Relaxed structures: GaSb/GaAs0.0625Sb0.9375 on InAs(001)

Each layer is strained to the substrate's lattice, and an alloy is one quasirandom cell.

A superlattice of the two layers (As2Ga48Sb46), relaxed in r2SCAN:
96
Lattice="8.6069 0 0 0 8.6069 0 0 0 36.6225" pbc="T T T"
Ga 0.019 4.303 0.742
Ga 4.284 4.303 0.742
Ga 0.001 0 0.771
Ga 4.302 0 0.771
Sb 2.152 0 2.303
Sb 6.455 0 2.298
Sb 2.152 4.303 2.298
Sb 6.455 4.303 2.263
Ga 2.152 2.152 3.831
Ga 6.455 2.156 3.821
Ga 2.152 6.455 3.831
Ga 6.455 6.451 3.821
Sb 4.305 2.154 5.361
Sb 8.605 2.154 5.361
Sb 4.305 6.453 5.361
Sb 8.605 6.453 5.361
Ga 4.306 0 6.894
Ga 8.605 0 6.894
Ga 4.304 4.303 6.898
Ga 8.606 4.303 6.898
Sb 2.152 0 8.43
Sb 6.455 0 8.43
Sb 2.152 4.303 8.43
Sb 6.455 4.303 8.431
Ga 2.152 2.153 9.966
Ga 6.455 2.152 9.963
Ga 2.152 6.454 9.966
Ga 6.455 6.455 9.963
Sb 4.306 2.154 11.5
Sb 8.604 2.154 11.5
Sb 4.306 6.453 11.5
Sb 8.604 6.453 11.5
Ga 0 0 13.031
Ga 4.304 0 13.031
Ga 4.308 4.303 13.04
Ga 8.603 4.303 13.04
Sb 2.152 0 14.56
Sb 6.455 0 14.564
Sb 2.152 4.303 14.562
Sb 6.455 4.303 14.596
Ga 6.455 2.132 16.121
Ga 2.152 2.151 16.091
Ga 2.152 6.456 16.091
Ga 6.455 6.475 16.121
Sb 0.019 2.133 17.64
Sb 4.285 2.133 17.64
Sb 0.019 6.474 17.64
Sb 4.285 6.474 17.64
Ga 0.005 4.303 19.135
Ga 4.299 4.303 19.135
Ga 0.1 0 19.22
Ga 4.203 0 19.22
As 2.152 0 20.663
Sb 6.455 0 20.657
Sb 2.152 4.303 20.657
Sb 6.455 4.303 20.659
Ga 2.152 2.057 22.102
Ga 2.152 6.55 22.102
Ga 6.455 2.147 22.182
Ga 6.455 6.46 22.182
Sb 0.016 2.135 23.677
Sb 4.287 2.135 23.677
Sb 0.016 6.472 23.677
Sb 4.287 6.472 23.677
Ga 0 0 25.223
Ga 4.303 0 25.223
Ga 0.014 4.303 25.2
Ga 4.29 4.303 25.2
Sb 2.152 0 26.746
Sb 6.455 0 26.746
Sb 2.152 4.303 26.743
Sb 6.455 4.303 26.748
Ga 6.455 2.134 28.293
Ga 2.152 2.153 28.267
Ga 2.152 6.454 28.267
Ga 6.455 6.472 28.293
Sb 0.018 2.135 29.813
Sb 4.286 2.135 29.813
Sb 0.018 6.472 29.813
Sb 4.286 6.472 29.813
Ga 0.003 4.303 31.307
Ga 4.301 4.303 31.307
Ga 0.098 0 31.387
Ga 4.206 0 31.388
As 2.152 0 32.828
Sb 6.455 0 32.827
Sb 2.152 4.303 32.828
Sb 6.455 4.303 32.831
Ga 2.152 2.055 34.269
Ga 2.152 6.552 34.269
Ga 6.455 2.146 34.352
Ga 6.455 6.461 34.352
Sb 0.019 2.133 35.844
Sb 4.284 2.133 35.844
Sb 0.019 6.474 35.844
Sb 4.284 6.474 35.844
